Relaxed point defects in BeSbGaAsAlTe (P3m1)

Each is one defect in a periodic cell, named by the atoms that it adds and removes. Nearby atoms may have rearranged, and its site needn't be the most stable one. Unless it was free, the lattice is the bulk crystal's, which may come from another functional.

One interstitial H atom (Al9As9Be9Ga9HSb9Te9, charge +1), relaxed in r2SCAN+rVV10:
55
Lattice="6.1713 -3.563 -10.0546 0 7.126 -10.0546 6.1713 3.563 10.0546" pbc="T T T"
Sb 6.17 3.57 -17.73
Al 8.233 4.722 -13.594
Al 6.199 1.158 -13.532
Al 4.127 4.741 -13.549
Te 6.181 1.171 -10.875
Te 4.103 4.738 -10.884
Te 8.219 4.706 -10.927
Be 6.15 3.548 -10.105
Be 4.096 7.101 -10.099
H 8.342 6.856 -8.922
Sb 4.162 0.005 -7.683
Sb 8.246 -0.024 -7.657
Sb 2.05 3.548 -7.678
Sb 6.179 3.51 -7.677
Sb 10.26 3.554 -7.679
Sb 4.095 7.12 -7.676
Sb 8.21 7.121 -7.171
Ga 6.19 -1.195 -6.668
Ga 8.234 2.345 -6.672
Ga 4.098 2.373 -6.677
Ga 2.043 5.917 -6.7
Ga 6.039 5.833 -6.635
Ga 10.393 5.872 -6.599
As 6.179 -1.203 -4.211
As 4.12 2.356 -4.212
As 8.236 2.358 -4.212
As 2.063 5.912 -4.232
As 6.161 5.91 -4.176
As 10.314 5.91 -4.151
Al 2.059 1.18 -3.494
Al 6.176 1.173 -3.514
Al 10.297 1.177 -3.525
Al 4.099 4.725 -3.482
Al 8.231 4.724 -3.491
Al 6.17 8.302 -3.499
Te 2.052 1.178 -0.827
Te 6.15 1.188 -0.832
Te 10.298 1.191 -0.849
Te 4.102 4.74 -0.822
Te 8.223 4.744 -0.827
Te 6.17 8.305 -0.832
Be 8.219 -0.01 -0.341
Be 10.278 3.571 -0.051
Be 4.117 7.123 -0.05
Be 2.054 3.547 -0.024
Be 6.167 3.575 -0.05
Be 8.219 7.116 -0.045
Be 6.168 10.668 -0.045
Sb 6.139 3.576 2.37
Ga 4.126 2.354 3.386
Ga 8.237 2.533 3.377
Ga 6.159 5.95 3.358
As 4.123 2.359 5.843
As 8.236 2.365 5.847
As 6.181 5.924 5.828

One interstitial H atom (Al9As9Be9Ga9HSb9Te9, charge -1), relaxed in r2SCAN+rVV10:
55
Lattice="6.1713 -3.563 -10.0546 0 7.126 -10.0546 6.1713 3.563 10.0546" pbc="T T T"
Sb 6.165 3.52 -17.642
Al 8.241 4.731 -13.566
Al 6.194 1.173 -13.53
Al 4.126 4.762 -13.529
Te 6.213 1.161 -10.872
Te 4.136 4.762 -10.865
Te 8.158 4.822 -10.914
Be 2.118 3.52 -10.086
Be 6.178 3.544 -10.106
Be 10.345 4.533 -9.805
Be 11.544 6.592 -9.808
H 10.357 5.903 -9.403
Sb 4.129 -0.014 -7.683
Sb 8.256 -0.019 -7.699
Sb 2.084 3.547 -7.665
Sb 6.191 3.553 -7.683
Sb 4.129 7.122 -7.673
Sb 8.26 7.102 -7.661
Sb 10.318 3.582 -7.595
Ga 6.194 -1.194 -6.711
Ga 4.143 2.358 -6.694
Ga 8.244 2.356 -6.713
Ga 2.089 5.92 -6.674
Ga 6.19 5.93 -6.7
Ga 10.295 5.926 -6.528
As 6.19 -1.201 -4.233
As 4.139 2.357 -4.238
As 8.247 2.363 -4.234
As 2.089 5.911 -4.204
As 6.178 5.912 -4.23
As 10.286 5.936 -4.093
Al 6.185 1.177 -3.503
Al 10.306 1.184 -3.511
Al 8.221 4.733 -3.476
Al 6.199 8.296 -3.549
Al 2.101 1.183 -3.431
Al 4.138 4.708 -3.431
Te 10.186 1.209 -0.858
Te 6.305 8.227 -0.915
Te 2.026 1.157 -0.817
Te 6.112 1.218 -0.836
Te 8.224 4.716 -0.813
Te 4.122 4.782 -0.82
Be 4.062 0.045 -0.057
Be 8.118 0.058 -0.063
Be 2.163 3.497 -0.097
Be 6.1 3.575 -0.057
Be 10.301 3.562 -0.052
Sb 6.181 3.546 2.381
Ga 4.126 2.367 3.377
Ga 8.244 2.358 3.353
Ga 6.204 5.917 3.376
As 4.133 2.364 5.846
As 8.255 2.378 5.823
As 6.208 5.923 5.847

One interstitial H atom (Al9As9Be9Ga9HSb9Te9, atomic moments summing to 0.5 μB), relaxed in r2SCAN+rVV10:
55
Lattice="6.1713 -3.563 -10.0546 0 7.126 -10.0546 6.1713 3.563 10.0546" pbc="T T T"
Sb 6.196 3.561 -17.723
Al 4.114 4.729 -13.559
Al 8.229 4.713 -13.582
Al 6.208 1.147 -13.502
Te 4.111 4.731 -10.885
Te 8.221 4.713 -10.93
Te 6.193 1.158 -10.841
Be 6.166 3.553 -10.093
Be 4.115 7.106 -10.109
H 8.067 7.181 -9.089
Sb 4.124 -0.018 -7.664
Sb 2.047 3.549 -7.695
Sb 6.181 3.544 -7.664
Sb 10.284 3.527 -7.672
Sb 4.155 7.106 -7.681
Sb 8.247 -0.024 -7.629
Sb 8.291 7.08 -7.116
Ga 6.176 -1.199 -6.67
Ga 4.098 2.372 -6.714
Ga 8.23 2.359 -6.672
Ga 2.086 5.92 -6.71
Ga 10.433 5.843 -6.593
Ga 6.121 5.87 -6.597
As 4.092 2.372 -4.254
As 6.172 -1.208 -4.215
As 8.232 2.358 -4.216
As 2.063 5.906 -4.239
As 6.139 5.903 -4.14
As 10.339 5.891 -4.137
Al 6.139 1.188 -3.562
Al 2.053 1.201 -3.462
Al 10.302 1.179 -3.524
Al 4.088 4.721 -3.463
Al 8.232 4.734 -3.506
Al 6.167 8.301 -3.494
Te 6.117 1.201 -0.928
Te 10.294 1.184 -0.869
Te 2.051 1.187 -0.797
Te 4.101 4.73 -0.797
Te 8.228 4.733 -0.835
Te 6.164 8.302 -0.826
Be 8.178 0.001 -0.434
Be 6.175 3.544 -0.052
Be 8.219 7.11 -0.056
Be 2.063 3.543 0.017
Be 10.276 3.546 -0.038
Be 4.109 7.12 -0.041
Be 6.156 10.671 -0.038
Sb 6.192 3.511 2.374
Ga 6.181 5.898 3.34
Ga 4.136 2.346 3.38
Ga 8.252 2.436 3.458
As 4.119 2.356 5.841
As 6.186 5.924 5.815
As 8.229 2.398 5.913
